Relaxed surfaces of CuVO3 (C2/c)

Miller indices refer to the conventional cell with roughly a = 10.2 Å, b = 8.4 Å, c = 5.9 Å, beta = 110.5°. A slab's termination, or an adsorbate's site, needn't be the most stable one. Unless it was free, the lattice is the bulk crystal's, which may come from another functional.

A (111) slab (20 Cu, 60 O and 20 V atoms), relaxed in r2SCAN+U:
100
Lattice="6.6386 0 0 -2.8539 9.5557 0 0 0 33.434" pbc="T T F"
O 4.524 1.5 7.29
O 1.705 1.606 7.374
O 0.246 8.652 7.439
Cu -0.22 1.755 7.557
V 3.114 0.832 7.83
O -0.7 6.139 7.75
V -0.311 7.422 8.592
O -0.196 3.472 8.704
Cu 1.704 3.74 8.792
O 3.569 4.032 8.825
O -1.692 8.092 9.385
Cu 3.086 7.678 9.464
V 5.072 4.032 9.569
O 3.141 0.772 9.688
O 1.202 7.173 9.71
O 5.806 0.378 9.907
O -1.195 5.439 10.436
Cu 1.19 0.24 10.548
V 4.547 1.01 10.731
O 4.781 2.738 10.919
O 1.175 2.105 11.249
O 1.522 4.782 11.375
V 1.273 6.532 11.411
Cu 4.235 6.383 11.499
O 2.657 7.251 12.128
O 4.475 0.185 12.314
O -0.005 7.091 12.286
V 1.3 3.292 12.364
O -2.133 9.14 12.569
Cu 4.546 3.623 12.746
Cu -0.211 9.07 12.882
O -0.13 3.375 13.251
O 2.722 2.782 13.4
V 3.053 9.091 13.394
O 4.324 5.401 13.664
O 1.622 5.368 14.118
Cu -0.333 5.551 14.336
O 5.996 0.742 14.504
V 3.06 5.985 14.645
O 2.946 7.768 14.7
O 2.805 0.293 14.923
V 2.812 2.099 15.077
Cu -0.496 2.607 15.217
O -0.747 7.286 15.228
O 4.186 2.727 15.762
O 1.47 2.676 15.878
V -0.365 8.552 16.177
O -0.529 4.514 16.294
O 3.274 5.324 16.306
Cu 2.968 8.915 16.472
Cu 1.41 4.426 16.962
O 1.105 8.016 17.128
O -1.731 8.827 17.14
V 4.744 4.789 17.257
O 5.762 1.109 17.556
O 3.046 1.058 17.672
Cu 1.09 1.178 18.217
O -1.513 6.055 18.206
V 4.421 1.686 18.357
O 4.427 3.492 18.511
O 1.433 5.573 18.734
V 1.319 7.355 18.789
O 1.236 3.043 18.93
Cu -1.927 7.789 19.098
O 2.757 7.973 19.316
O 0.054 7.94 19.77
O 4.51 1.003 20.034
V 1.326 4.25 20.04
O 0.724 0.41 20.183
Cu 4.589 4.271 20.552
Cu 2.687 0.162 20.688
O -0.127 4.201 20.865
V 5.933 0.493 21.07
O 2.757 3.6 21.12
O 4.383 6.25 21.148
O 1.721 6.09 21.306
Cu 0.143 6.957 21.935
V 3.106 6.808 22.023
O 2.856 8.558 22.059
O 6.057 1.68 22.185
O 2.452 1.047 22.515
V 2.686 2.775 22.703
Cu -0.596 3.545 22.886
O -1.065 7.902 22.998
O 1.426 3.407 23.527
O 4.091 3.013 23.746
O 3.177 6.168 23.724
V -0.693 9.309 23.865
O -0.568 5.248 24.049
Cu 1.293 5.663 23.97
Cu 5.529 0.045 24.642
O 0.81 9.309 24.609
O 0.79 0.313 24.73
V 4.69 5.918 24.842
V 4.118 2.953 25.604
O -1.56 7.202 25.684
Cu 0.814 2.03 25.877
O 4.133 4.688 25.995
O 5.527 2.179 26.06
O 2.709 2.285 26.144

A (20-3) slab (24 Cu, 72 O and 24 V atoms), relaxed in r2SCAN+U with the first 44 atoms held:
120
Lattice="8.3775 0 0 -4.1887 14.642 0 0 0 26.3122" pbc="T T F"
O -1.89 11.597 10.999
O 0.282 6.705 11.109
O 3.907 8.696 11.241
O 6.079 3.804 11.351
V -0.791 3.223 11.629
O 3.27 4.149 11.556
V 3.398 2.48 11.712
Cu -0.666 10.172 11.671
Cu 2.437 10.172 11.671
O 7.459 1.553 11.785
O 1.89 1.899 11.99
O 3.907 11.649 12.1
O 0.282 13.639 12.232
O -1.89 8.748 12.342
O 0.919 9.093 12.546
V 4.98 8.167 12.62
Cu 0.666 0.474 12.661
Cu 5.94 0.474 12.661
V 0.791 7.424 12.702
O 5.108 6.497 12.776
O 2.298 6.843 12.98
O 4.471 1.951 13.09
O -0.282 3.941 13.222
O -2.298 13.692 13.332
O 3.27 14.037 13.536
V -0.791 13.111 13.61
Cu 3.523 5.418 13.651
Cu 6.626 5.418 13.651
V 3.398 12.368 13.692
O -0.919 11.441 13.766
O 1.89 11.787 13.97
O -0.282 6.895 14.08
O 4.471 8.885 14.212
O 2.298 3.994 14.322
O 5.108 4.339 14.527
V 0.791 3.413 14.6
Cu -2.437 10.362 14.642
Cu 0.666 10.362 14.642
V 4.98 2.669 14.683
O 0.919 1.743 14.756
O 6.487 2.089 14.961
O 4.471 11.839 15.071
O -0.282 13.829 15.203
O 1.89 8.937 15.313
O -0.835 13.222 6.431
O -0.009 3.531 7.484
O 3.568 13.834 7.56
O 5.232 1.342 7.736
O 1.527 12.069 7.688
V -0.292 12.417 7.676
O -1.05 10.904 7.805
O 2.656 2.807 8.025
Cu 6.904 4.77 8.047
Cu 7.065 1.021 8.134
Cu -2.454 9.73 8.282
O 5.191 3.961 8.355
O -0.541 6.392 8.4
O 4.464 8.599 8.37
V 4.331 2.481 8.523
V 2.882 12.752 8.535
V 0.943 2.88 8.634
Cu 0.379 9.876 8.709
O 0.547 1.241 8.787
Cu 4.061 5.368 8.797
O 4.142 11.675 9.192
O -0.595 13.411 9.243
O 2.028 9.243 9.326
Cu -2.231 14.584 9.312
O 2.796 6.568 9.407
V 3.34 8.238 9.532
O -1.047 8.842 9.646
V -1.006 7.149 9.821
O 2.097 13.617 9.924
Cu 1.535 5.271 10.125
O 4.082 1.84 10.173
O 0.393 3.67 10.225
O 5.815 6.652 10.21
V 0.563 13.017 10.588
O 0.821 11.4 10.773
V -3.417 12.172 10.75
O -3.372 13.824 10.758
Cu 4.775 5.302 11.118
Cu 7.791 0.591 15.195
O -0.821 9.134 15.539
O 3.372 6.711 15.554
V 3.417 8.363 15.562
V -0.563 7.517 15.724
O 3.796 2.223 16.087
O 0.107 4.053 16.139
O 2.563 13.883 16.102
Cu 2.654 0.621 16.187
O 6.281 6.917 16.388
V 1.006 13.385 16.491
O 1.047 11.692 16.666
V -3.34 12.296 16.78
O -2.796 13.966 16.905
Cu 2.231 5.95 17.001
O -2.028 11.291 16.987
O 0.595 7.123 17.07
O 4.235 8.86 17.12
Cu 0.128 0.524 17.515
O 3.642 4.652 17.526
Cu -0.379 10.659 17.603
V 3.246 3.012 17.678
V -0.142 3.411 17.789
V 5.495 7.782 17.777
O 3.913 11.936 17.942
O 0.541 14.143 17.912
O 7.375 1.932 17.957
Cu 2.454 10.804 18.03
Cu 5.501 4.872 18.179
Cu 5.662 1.122 18.266
O 1.533 3.085 18.287
O 1.05 9.63 18.507
O -1.043 4.55 18.576
V 0.292 8.117 18.636
O -1.527 8.466 18.624
O 4.198 2.362 18.828
O 4.81 6.7 18.752
O 0.835 7.312 19.881

A (11-1) slab (12 Cu, 36 O and 12 V atoms), relaxed in r2SCAN+U with the first 24 atoms held:
60
Lattice="6.6386 0 0 -0.1485 7.7182 0 0 0 28.3972" pbc="T T F"
O 0.079 1.594 11.611
Cu 4.725 2.111 11.634
Cu 1.765 5.607 12.022
O 6.411 6.124 12.045
V 5.088 5.138 12.369
O 1.762 3.607 12.746
O 3.621 6.047 12.961
O 2.038 0.442 13.31
Cu 0.045 0.465 13.39
O 4.65 1.018 13.376
O 5.54 4.084 13.541
V 3.34 7.614 13.844
V 1.649 3.378 14.553
O 6.087 6.907 14.856
O 0.488 2.256 15.022
Cu 5.092 2.808 15.007
O 3.1 2.831 15.087
O 1.368 4.944 15.436
O 3.227 7.385 15.651
V -0.099 5.854 16.028
O 5.216 4.867 16.352
Cu 3.224 5.385 16.375
Cu 0.412 1.162 16.764
O 5.058 1.679 16.787
O 1.434 2.918 7.183
Cu 3.218 2.315 7.63
O 5.157 2.994 8.168
O 3.356 0.506 8.293
V 0.316 2.517 8.344
O 3.373 5.107 8.509
O 0.378 0.93 8.685
O 6.123 5.508 8.712
Cu 1.458 5.318 8.765
V 4.816 4.527 9.062
V 3.233 0.107 9.888
O 0.961 3.397 9.859
Cu 6.477 7.268 10.108
O 1.798 6.718 10.301
O 4.546 7.267 10.463
O 2.863 1.673 10.871
O 4.73 4.144 10.879
V 1.412 2.548 11.324
V 3.725 0.726 17.073
O 2.275 1.6 17.526
O 0.259 6.848 17.518
O 0.443 3.724 17.934
O 3.191 4.274 18.096
Cu 5.151 3.724 18.289
V 1.904 3.166 18.509
O 4.028 7.595 18.538
V 0.172 6.464 19.335
Cu 3.531 5.673 19.632
O 4.759 2.344 19.712
O 5.504 5.483 19.685
O 1.615 5.885 19.888
V 4.822 0.756 20.053
O 1.781 2.768 20.104
O 6.619 0.279 20.229
Cu 1.919 0.958 20.767
O 3.703 0.356 21.214

A (11-2) slab (16 Cu, 48 O and 16 V atoms), relaxed in r2SCAN+U with the first 30 atoms held:
80
Lattice="6.6386 0 0 1.2042 13.0546 0 0 0 25.2212" pbc="T T F"
O 4.579 11.355 10.445
O 0.488 0.941 10.799
V 1.649 2.157 10.77
Cu 5.092 1.462 10.986
O 3.1 1.454 11.069
O 1.889 7.064 11.349
Cu 6.535 7.057 11.432
V 3.34 6.361 11.648
O 4.501 7.577 11.619
O 1.614 10.218 11.973
Cu 1.616 12.344 12.024
O 1.368 3.296 12.161
V 4.94 11.781 12.177
O 6.263 12.818 12.234
O 6.087 5.335 12.334
O 5.392 10.374 12.887
O 5.216 2.891 12.987
V 6.539 3.928 13.044
O 3.473 12.414 13.06
Cu 3.224 3.365 13.197
O 3.227 5.491 13.249
O 6.978 8.132 13.602
V 1.501 9.348 13.573
Cu 4.944 8.653 13.789
O 2.951 8.645 13.873
O 0.537 1.201 14.152
Cu 5.182 1.193 14.235
O 3.148 1.713 14.422
V 1.987 0.497 14.452
O 6.9 4.354 14.776
O 2.606 8.656 6.624
O 1.413 1.986 6.674
Cu 6.491 1.222 7.387
O 5.113 11.152 7.696
O 3.85 3.044 7.883
V 2.458 1.999 7.961
V 2.763 7.987 8.053
O 5.142 0.418 8.314
O 1.504 6.761 8.278
Cu 6.242 7.134 8.344
O 5.823 5.041 8.41
O 4.397 7.585 8.406
O 2.547 0.345 8.588
Cu 1.335 4.932 8.783
V 5.382 12.163 8.868
Cu 2.059 12.597 9.123
O 1.599 3.036 9.179
V 4.674 4.152 9.181
O 2.463 9.321 9.377
O 7.186 11.413 9.538
Cu 4.472 9.058 10.04
O 5.537 3.137 10.139
O 6.511 8.82 10.223
O 3.639 5.147 10.311
V 1.109 9.921 10.266
O 1.2 10.561 14.91
V 3.731 5.788 14.955
O 4.968 6.889 14.999
O 5.941 12.572 15.081
Cu 7.006 6.653 15.184
O 4.293 4.297 15.684
O 2.377 6.389 15.844
V 6.804 11.557 16.039
O 3.241 12.674 16.042
Cu 2.782 3.112 16.098
V 6.097 3.546 16.353
Cu 3.504 10.777 16.438
O 1.089 2.311 16.632
O 7.082 8.123 16.818
O 5.654 10.667 16.809
O 5.135 2.234 16.905
Cu 5.236 8.576 16.88
O 3.336 8.949 16.945
V 2.078 7.721 17.169
V 1.176 0.656 17.26
O 7.628 12.664 17.337
O 6.365 4.556 17.525
Cu 3.783 1.432 17.832
O 2.222 0.67 18.545
O 2.236 7.052 18.597

A (10-1) slab (16 Cu, 48 O and 16 V atoms), relaxed in r2SCAN+U with the first 32 atoms held:
80
Lattice="8.3775 0 0 0 10.0842 0 0 0 26.0637" pbc="T T F"
O 1.89 0.659 11.094
O 2.298 5.701 11.094
O 7.459 1.038 11.226
O 5.108 6.08 11.226
V 3.398 0.144 11.481
V 0.791 5.186 11.481
V 4.98 4.474 11.707
V 7.587 9.516 11.707
O 0.919 3.579 11.961
O 3.27 8.622 11.961
O 6.487 3.958 12.094
O 6.079 9.001 12.094
O 3.907 1.161 12.901
O 0.282 6.203 12.901
Cu 2.437 2.693 13.032
Cu 7.711 2.693 13.032
Cu 1.751 7.736 13.032
Cu 4.855 7.736 13.032
O 3.907 4.226 13.163
O 0.282 9.268 13.163
O 6.487 1.428 13.97
O 6.079 6.471 13.97
O 0.919 1.807 14.102
O 3.27 6.85 14.102
V 4.98 0.913 14.356
V 7.587 5.955 14.356
V 0.791 0.201 14.583
V 3.398 5.243 14.583
O 7.459 4.349 14.837
O 5.108 9.391 14.837
O 1.89 4.728 14.97
O 2.298 9.77 14.97
O 4.07 9.889 7.321
O 7.386 4.994 7.477
O 3.761 2.762 7.691
O 0.421 7.815 7.722
Cu 2.595 1.275 7.806
Cu 5.92 6.162 7.881
O 1.048 0.279 8.301
O 4.094 5.397 8.327
O 5.592 7.987 8.631
O 1.593 4.097 8.682
V 8.184 4.294 8.731
V 4.319 9.121 8.718
V 3.396 3.946 8.777
V 0.979 8.754 8.866
O 2.759 8.298 9.13
O 7.474 2.817 9.154
Cu 0.593 1.609 9.849
Cu 5.941 1.78 9.92
O 4.524 0.325 10.025
Cu 3.573 6.687 9.971
O 8.019 5.458 10.11
Cu 6.619 7.042 10.175
O 4.311 3.498 10.323
O 8.219 8.529 10.314
O 4.347 1.9 15.75
O 8.255 6.931 15.741
Cu 5.947 3.387 15.888
O 8.042 0.02 16.039
O 4.547 4.971 15.953
Cu 0.615 3.742 16.093
Cu 6.625 8.649 16.143
Cu 3.596 8.82 16.215
O 1.43 2.131 16.933
O 5.093 7.612 16.909
V 3.209 1.675 17.198
V 8.248 1.308 17.345
V 4.382 6.135 17.333
V 0.793 6.484 17.287
O 6.974 2.442 17.433
O 2.595 6.332 17.381
O 0.094 5.032 17.737
O 3.141 0.066 17.763
Cu 6.646 4.267 18.183
O 3.767 2.614 18.342
Cu 1.594 9.154 18.258
O 0.428 7.667 18.373
O 5.18 5.435 18.586
O 0.119 0.54 18.743

A (100) slab (12 Cu, 36 O and 12 V atoms), relaxed in r2SCAN+U with the first 24 atoms held:
60
Lattice="5.9542 0 0 0 8.3775 0 0 0 29.1722" pbc="T T F"
Cu 0.185 1.751 12.151
Cu 3.162 3.523 12.151
Cu 0.185 4.855 12.151
Cu 3.162 6.626 12.151
O 0.99 3.27 13.283
O 3.967 5.108 13.283
O 5.617 0.282 13.597
O 3.741 2.298 13.615
O 0.764 6.079 13.615
O 2.64 8.095 13.597
V 3.982 0.791 14.213
V 1.005 7.587 14.213
V 1.04 3.398 14.96
V 4.017 4.98 14.96
O 1.28 1.89 15.557
O 5.358 3.907 15.575
O 2.381 4.471 15.575
O 4.257 6.487 15.557
O 4.031 0.919 15.889
O 1.054 7.459 15.889
Cu 1.859 0.666 17.021
Cu 4.836 2.437 17.021
Cu 1.859 5.94 17.021
Cu 4.836 7.711 17.021
Cu 1.739 7.284 8.044
O 1.823 5.462 8.071
O 2.198 0.665 8.348
Cu 4.691 5.717 8.449
O 5.602 7.306 8.593
O 3.888 4.054 8.672
O 0.627 3.296 8.909
O 4.655 1.301 9.325
V 2.102 4.329 9.256
V 5.014 2.935 9.548
V 2.51 0.895 9.954
V 5.367 7.846 10.191
O 2.653 2.551 10.394
O 0.87 0.481 10.698
O 2.095 5.093 10.735
O 3.547 8.016 10.743
O 5.535 6.498 11.114
O 5.181 3.311 11.185
O 5.795 0.878 17.988
O 5.441 6.068 18.058
O 1.475 4.551 18.429
O 2.927 7.473 18.437
O 4.151 3.707 18.474
O 2.368 1.638 18.778
V 5.609 4.72 18.981
V 2.511 3.294 19.218
V 0.007 1.254 19.625
O 0.366 2.888 19.847
V 2.92 8.237 19.916
O 4.394 0.893 20.263
O 1.133 0.135 20.5
O 5.373 5.261 20.58
Cu 0.33 6.849 20.723
O 2.824 3.523 20.824
Cu 3.282 5.282 21.128
O 3.199 7.104 21.102

A (001) slab (8 Cu, 24 O and 8 V atoms), relaxed in r2SCAN+U with the first 14 atoms held:
40
Lattice="6.6386 0 0 -1.3527 6.4993 0 0 0 25.2513" pbc="T T F"
O 2.937 5.447 10.561
V 4.387 6.211 10.594
O 0.978 3.419 10.882
O 3.768 2.698 11.453
O 6.022 0.138 12.34
O 0.82 5.916 12.911
V 4.05 3.125 13.199
O 5.5 3.889 13.233
Cu 0.854 3.846 13.304
Cu 2.812 6.254 13.304
V 0.85 0.328 13.409
O 1.302 1.904 13.376
O 2.888 4.235 13.698
O 4.163 1.65 14.268
O 4.928 2.307 6.915
Cu -0.512 3.633 7.332
O 0.53 0.835 7.351
O 3.396 5.905 7.621
V 5.582 1.007 7.738
O 0.9 4.749 7.655
V 2.355 4.859 8.552
Cu 0.311 6.356 8.594
O 2.882 3.158 8.888
O 5.51 1.205 9.567
O 5.468 5.076 9.963
Cu 5.655 3.115 10.055
O 1.839 0.898 10.234
V 2.327 2.509 10.423
Cu 0.893 5.474 10.912
O -0.896 6.298 14.989
V 3.907 1.547 16.115
O 2.18 6.444 16.374
O 2.564 2.575 16.636
Cu 2.531 4.575 16.642
V -0.716 5.471 16.614
O 0.576 4.225 16.668
O 5.344 1.963 16.811
Cu 0.617 2.177 16.929
O 4.439 4.753 16.855
O 0.875 0.303 17.574

A (31-1) slab (16 Cu, 48 O and 16 V atoms), relaxed in r2SCAN+U with the first 34 atoms held:
80
Lattice="7.7196 0 0 -1.2441 10.2023 0 0 0 28.2675" pbc="T T F"
V 5.897 1.221 11.637
O 3.769 7.551 11.733
O 1.12 2.254 12.404
O 5.671 2.857 12.413
Cu 2.677 9.134 12.465
V 6.69 4.354 12.597
O 5.628 5.603 12.628
O 0.72 7.047 12.555
V -0.342 8.296 12.585
Cu 3.671 3.515 12.718
O 6.471 0.193 12.778
O 0.677 9.792 12.77
O 2.579 5.099 13.45
V 1.695 1.226 13.545
Cu 4.361 6.791 13.608
O 6.417 8.102 13.952
O 3.266 1.954 14.105
O -0.092 4.37 14.163
O 3.233 8.425 14.316
V 1.479 5.099 14.722
Cu 5.289 9.736 14.66
O 0.595 1.226 14.818
Cu 7.222 2.809 15.55
O 4.422 6.131 15.489
O 1.253 6.735 15.498
O 5.266 0.722 15.639
V 4.204 1.971 15.67
V 2.272 8.231 15.682
O 1.21 9.48 15.713
Cu -0.747 7.393 15.802
O 5.223 3.467 15.855
O 2.053 4.071 15.863
O 5.88 8.976 16.535
V 4.996 5.104 16.63
O 1.616 7.893 6.549
V 1.593 7.317 8.015
O 2.902 6.015 8.221
O 0.111 6.548 8.251
O 4.362 0.815 8.377
O 4.64 3.766 8.43
Cu 5.659 2.273 8.956
V 3.919 5.027 9.202
O 1.641 8.708 9.216
O 4.334 8.673 9.359
V 3.447 0.152 9.532
O 2.056 1.142 9.737
Cu -0.045 5.57 9.766
O 5.232 6.072 9.788
O 6.803 1.315 10.212
Cu -0.638 10.145 10.174
V 4.92 7.694 10.473
O 3.021 4.511 10.615
Cu 2.028 2.849 10.715
O 6.492 8.45 11.019
O 4.349 0.456 11.145
O -0.059 4.5 11.246
Cu 2.056 6.008 11.545
Cu 1.118 0.317 16.722
O 3.233 1.825 17.021
O 6.544 5.869 17.123
O 3.158 8.077 17.248
Cu 1.146 3.475 17.553
O 0.153 1.814 17.652
V 4.729 8.833 17.794
O 4.091 5.01 18.056
Cu 2.567 6.382 18.094
O 5.662 0.252 18.48
Cu 3.219 0.754 18.502
O 1.118 5.183 18.53
V -0.273 6.173 18.736
O 5.315 7.854 18.909
V 6.974 1.297 19.066
O 0.288 7.819 19.052
Cu 5.235 4.052 19.311
O 6.253 2.558 19.837
O 6.532 5.509 19.891
O 0.271 0.309 20.046
O 1.818 9.979 20.017
V 0.337 9.21 20.252
O 0.314 8.634 21.718
